Relaxed structures: Fm-3m TaN(100) on Pm-3m NbO(100)

9 cells of TaN(100) on 5 of NbO(100), with [01-1] along [012]; the film is strained by +1.1% and +1.1% in the plane and −0.2% along its normal. The learned potential PET-MAD placed the film on the substrate, for up to three pairs of terminations. DFT then relaxed up to 6 Å on each side of the interface, with the rest of the substrate held and the rest of the film rigid, and the same atoms of each slab alone.

The interface (54 N, 45 Nb, 45 O and 54 Ta atoms), relaxed in r2SCAN+rVV10:
198
Lattice="4.2084 8.4168 0 -8.4168 4.2084 0 0 0 38.4" pbc="T T F"
O -4.215 2.11 7.118
O -0.007 2.11 7.118
O -6.321 4.214 7.117
O -2.112 4.214 7.117
O 2.096 4.214 7.117
O -4.215 6.318 7.118
O -0.007 6.318 7.118
O -2.112 8.422 7.117
O 2.096 8.422 7.117
O -4.215 10.527 7.118
Nb -2.105 2.116 7.247
Nb -6.314 6.325 7.247
Nb -2.105 6.325 7.247
Nb 2.103 6.325 7.247
Nb -2.105 10.533 7.247
Nb -4.213 2.11 9.139
Nb -0.005 2.11 9.139
Nb -6.315 4.202 9.14
Nb -2.107 4.202 9.14
Nb 2.101 4.202 9.14
Nb -4.213 6.319 9.139
Nb -0.005 6.319 9.139
Nb -2.107 8.41 9.14
Nb 2.101 8.41 9.14
Nb -4.213 10.527 9.139
O -0.004 0.006 9.309
O -4.212 4.214 9.309
O -0.004 4.214 9.309
O -4.212 8.423 9.309
O -0.004 8.423 9.309
O -4.213 2.107 11.334
O -0.005 2.107 11.334
O -6.324 4.215 11.333
O -2.115 4.215 11.333
O 2.093 4.215 11.333
O -4.213 6.315 11.334
O -0.005 6.315 11.334
O -2.115 8.424 11.333
O 2.093 8.424 11.333
O -4.213 10.524 11.334
Nb -2.107 2.11 11.405
Nb -6.316 6.318 11.405
Nb -2.107 6.318 11.405
Nb 2.101 6.318 11.405
Nb -2.107 10.526 11.405
Nb -4.187 2.103 13.444
Nb -6.309 4.208 13.374
Nb 2.095 4.231 13.437
Nb -4.197 6.316 13.448
Nb -2.107 8.391 13.441
Nb -4.231 10.525 13.397
O -0.011 0.012 13.454
Nb -0.015 2.117 13.452
O -4.202 4.207 13.458
Nb -2.103 4.207 13.472
O -0.007 4.218 13.463
Nb -0.018 6.315 13.457
O -4.215 8.421 13.46
O -0.005 8.414 13.458
Nb 2.093 8.431 13.457
O -6.321 4.225 15.362
O -4.224 10.52 15.417
O 2.035 4.243 15.535
O -4.215 6.299 15.507
Nb -6.316 6.377 15.506
Nb -2.087 10.453 15.464
O 0.01 10.475 15.531
Nb -2.08 2.12 15.59
O 0.01 2.144 15.575
O -2.045 4.206 15.594
Nb -2.11 6.293 15.598
O -0.023 6.326 15.62
Nb 2.029 6.355 15.559
O -2.056 8.391 15.556
O 2.055 8.438 15.575
O -4.17 8.366 17.11
O -4.213 4.248 17.212
O -0.047 0.027 17.393
Nb -6.399 4.096 17.361
Nb -4.269 10.579 17.455
Nb -4.361 6.269 17.691
Nb -6.15 8.606 17.742
Nb -0.193 10.594 17.719
Nb 0.316 2.07 17.825
Nb -2.169 4.103 17.782
O 0.073 4.214 17.835
Nb -2.264 8.303 17.77
O -0.07 8.463 17.751
Nb 2.108 8.544 17.767
Nb -0.028 6.354 17.876
N -5.611 3.31 19.035
N -4.818 9.607 19.184
Ta -2.799 10.386 19.84
N -4.388 5.68 19.887
Ta -2.336 6.1 19.864
N 1.694 8.681 19.936
Ta -1.427 1.952 19.967
N 0.58 2.206 19.961
N -1.793 4.021 19.994
Ta 0.539 4.365 20.043
N -0.085 6.518 20.032
Ta 2.248 6.687 19.997
N -2.626 8.237 19.978
Ta -0.392 8.757 20.033
Ta -6.401 4.849 20.17
Ta -4.946 7.818 20.202
N -4.095 12.042 20.196
Ta -3.939 3.361 20.267
Ta 1.256 2.548 22.029
Ta 1.252 9.445 22.027
Ta -1.711 3.872 22.231
N 0.397 4.499 22.24
Ta -4.402 5.267 22.159
N -2.234 6.03 22.152
Ta -0.053 6.603 22.194
Ta -2.918 8.158 22.18
Ta -4.272 12.169 22.191
N -0.849 1.722 22.25
N 2.028 7.367 22.254
N -0.793 8.7 22.283
N -3.7 10.157 22.331
Ta -1.511 10.761 22.306
N -3.705 3.096 22.403
N -6.526 4.613 22.374
Ta 2.474 5.179 22.371
N -5.038 7.367 22.355
N 1.144 2.607 24.246
N -1.351 3.892 24.347
N -4.455 5.27 24.328
N -0.316 6.787 24.342
N 1.271 9.43 24.289
N -2.997 7.992 24.354
N -1.424 11.152 24.43
N -4.416 12.172 24.395
Ta -0.849 1.736 24.491
Ta -3.517 3.249 24.542
Ta 0.634 4.716 24.496
Ta -2.311 5.9 24.488
Ta 1.879 7.221 24.472
Ta -5.172 7.342 24.519
Ta -0.866 8.918 24.537
N -5.472 9.522 24.469
Ta -3.398 10.165 24.483
Ta -6.578 4.74 24.553
Ta -1.59 3.69 26.528
Ta -4.396 5.093 26.528
Ta -7.202 6.495 26.528
Ta -0.188 6.495 26.528
Ta -2.993 7.898 26.528
Ta -5.799 9.301 26.528
Ta 1.215 9.301 26.528
Ta -1.59 10.704 26.528
Ta -4.396 12.107 26.528
N -0.892 1.577 26.713
N -3.698 2.98 26.713
N -6.504 4.383 26.713
N 0.51 4.383 26.713
N -2.295 5.786 26.713
N -5.101 7.189 26.713
N 1.913 7.189 26.713
N -0.892 8.591 26.713
N -3.698 9.994 26.713
N -1.541 3.769 28.723
N -4.347 5.172 28.723
N -7.152 6.574 28.723
N -0.138 6.574 28.723
N -2.944 7.977 28.723
N -5.75 9.38 28.723
N 1.264 9.38 28.723
N -1.541 10.783 28.723
N -4.347 12.186 28.723
Ta -0.842 1.664 28.961
Ta -3.648 3.067 28.961
Ta -6.453 4.469 28.961
Ta 0.561 4.469 28.961
Ta -2.245 5.872 28.961
Ta -5.051 7.275 28.961
Ta 1.964 7.275 28.961
Ta -0.842 8.678 28.961
Ta -3.648 10.08 28.961
Ta -1.623 3.683 30.879
Ta -4.428 5.086 30.879
Ta -7.234 6.488 30.879
Ta -0.22 6.489 30.879
Ta -3.026 7.891 30.879
Ta -5.831 9.294 30.879
Ta 1.183 9.294 30.879
Ta -1.623 10.697 30.879
Ta -4.428 12.1 30.879
N -0.918 1.582 31.231
N -3.723 2.985 31.231
N -6.529 4.387 31.231
N 0.485 4.387 31.231
N -2.32 5.79 31.231
N -5.126 7.193 31.231
N 1.888 7.193 31.231
N -0.918 8.596 31.231
N -3.723 9.998 31.231

The strained slab of Fm-3m TaN(100) alone (54 N and 54 Ta atoms), relaxed in r2SCAN+rVV10:
108
Lattice="4.2084 8.4168 0 -8.4168 4.2084 0 0 0 25.6" pbc="T T F"
N -1.251 4.015 7.042
N -4.053 5.429 7.048
N 0.136 6.831 7.037
N -6.847 6.851 7.038
N -2.674 8.242 7.047
N 1.548 9.633 7.04
N -5.46 9.67 7.036
N -1.261 11.042 7.036
N -4.057 12.471 7.038
Ta -0.509 1.941 7.423
Ta -3.361 3.275 7.428
Ta -6.121 4.753 7.427
Ta 0.873 4.76 7.427
Ta -1.966 6.092 7.425
Ta -4.753 7.576 7.427
Ta 2.24 7.572 7.425
Ta -0.584 8.917 7.427
Ta -3.359 10.39 7.424
Ta -1.325 3.988 9.348
Ta -6.94 6.762 9.348
Ta 0.093 6.775 9.35
Ta -2.707 8.185 9.349
Ta -5.517 9.563 9.347
Ta -1.317 10.989 9.349
Ta -4.132 12.382 9.345
Ta -4.115 5.383 9.351
Ta 1.491 9.589 9.35
N -0.627 1.869 9.563
N -3.425 3.277 9.57
N -6.23 4.666 9.568
N 0.787 4.662 9.567
N -2.016 6.087 9.571
N -4.825 7.466 9.569
N 2.19 7.466 9.565
N -0.607 8.883 9.57
N -3.421 10.278 9.566
N -1.246 4.031 11.547
N -4.055 5.436 11.549
N -6.86 6.836 11.547
N 0.156 6.837 11.546
N -2.651 8.241 11.549
N -5.456 9.645 11.546
N 1.559 9.643 11.547
N -1.249 11.046 11.547
N -4.053 12.45 11.546
Ta -0.53 1.942 11.865
Ta -3.34 3.346 11.864
Ta -6.143 4.751 11.865
Ta 0.873 4.75 11.863
Ta -1.933 6.149 11.866
Ta -4.744 7.559 11.864
Ta 2.272 7.558 11.864
Ta -0.533 8.958 11.865
Ta -3.338 10.361 11.866
Ta -1.539 3.761 13.818
Ta -4.345 5.164 13.818
Ta -7.151 6.567 13.818
Ta -0.137 6.567 13.818
Ta -2.942 7.97 13.818
Ta -5.748 9.373 13.818
Ta 1.266 9.373 13.818
Ta -1.539 10.775 13.818
Ta -4.345 12.178 13.818
N -0.842 1.649 14.003
N -3.647 3.052 14.003
N -6.453 4.455 14.003
N 0.561 4.455 14.003
N -2.244 5.857 14.003
N -5.05 7.26 14.003
N 1.964 7.26 14.003
N -0.842 8.663 14.003
N -3.647 10.066 14.003
N -1.49 3.84 16.013
N -4.296 5.243 16.013
N -7.101 6.646 16.013
N -0.087 6.646 16.013
N -2.893 8.049 16.013
N -5.699 9.452 16.013
N 1.315 9.452 16.013
N -1.49 10.854 16.013
N -4.296 12.257 16.013
Ta -0.791 1.735 16.251
Ta -3.597 3.138 16.251
Ta -6.402 4.541 16.251
Ta 0.612 4.541 16.251
Ta -2.194 5.944 16.251
Ta -5 7.346 16.251
Ta 2.014 7.346 16.251
Ta -0.791 8.749 16.251
Ta -3.597 10.152 16.251
Ta -1.572 3.754 18.169
Ta -4.378 5.157 18.169
Ta -7.183 6.56 18.169
Ta -0.169 6.56 18.169
Ta -2.975 7.963 18.169
Ta -5.78 9.366 18.169
Ta 1.234 9.366 18.169
Ta -1.572 10.768 18.169
Ta -4.378 12.171 18.169
N -0.867 1.653 18.521
N -3.672 3.056 18.521
N -6.478 4.459 18.521
N 0.536 4.459 18.521
N -2.269 5.862 18.521
N -5.075 7.264 18.521
N 1.939 7.264 18.521
N -0.867 8.667 18.521
N -3.672 10.07 18.521
